Relaxed structures: P4/nmm SmSF(001) on Fd-3m Ge(100)

1 cell of SmSF(001) on 1 of Ge(100), with [010] along [011]; the film is strained by +3.5% and +3.5% in the plane and −2.9% along its normal. The learned potential PET-MAD placed the film on the substrate, for up to three pairs of terminations. DFT then relaxed up to 6 Å on each side of the interface, with the rest of the substrate held and the rest of the film rigid, and the same atoms of each slab alone.

The interface (6 F, 16 Ge, 2 H, 6 S and 6 Sm atoms), relaxed in r2SCAN+rVV10:
36
Lattice="4.0008 0 0 0 4.0008 0 0 0 56" pbc="T T F"
H 1.194 2.016 7.121
H 2.812 2.007 7.126
Ge 0.005 2.009 8.065
Ge 0.003 0.008 9.443
Ge 2.004 0.005 10.851
Ge 2.001 2.005 12.273
Ge 0 2 13.689
Ge 0 0 15.104
Ge 2 0 16.518
Ge 2 2 17.933
Ge 0 2 19.347
Ge 0 0 20.762
Ge 2 0 22.176
Ge 2 2 23.591
Ge 0 1.997 25.015
Ge 3.96 3.999 26.439
Ge 1.951 0.031 27.887
Ge 2.547 2.042 29.256
S 1.266 3.02 31.221
Sm 3.269 1.112 32.074
F 1.282 1.032 33.557
F 3.293 3.052 33.572
Sm 1.281 3.053 35.066
S 3.278 1.054 35.875
S 1.277 3.053 37.87
Sm 3.278 1.052 38.684
F 1.278 1.052 40.2
F 3.278 3.054 40.2
Sm 1.278 3.054 41.716
S 3.278 1.054 42.531
S 1.277 3.053 44.525
Sm 3.273 1.052 45.285
F 1.277 1.054 46.743
F 3.276 3.057 46.743
Sm 1.273 3.054 48.182
S 3.271 1.061 49.067

The strained slab of P4/nmm SmSF(001) alone (6 F, 6 S and 6 Sm atoms), relaxed in r2SCAN+rVV10:
18
Lattice="4.0008 0 0 0 4.0008 0 0 0 32" pbc="T T F"
S 1.214 3.072 6.995
Sm 3.215 1.072 7.887
F 1.214 1.072 9.382
F 3.214 3.073 9.382
Sm 1.214 3.073 10.869
S 3.214 1.073 11.679
S 1.214 3.072 13.673
Sm 3.214 1.071 14.487
F 1.214 1.071 16.004
F 3.214 3.073 16.003
Sm 1.214 3.073 17.519
S 3.214 1.073 18.334
S 1.214 3.072 20.328
Sm 3.21 1.071 21.089
F 1.214 1.073 22.547
F 3.213 3.076 22.546
Sm 1.21 3.073 23.986
S 3.208 1.08 24.87
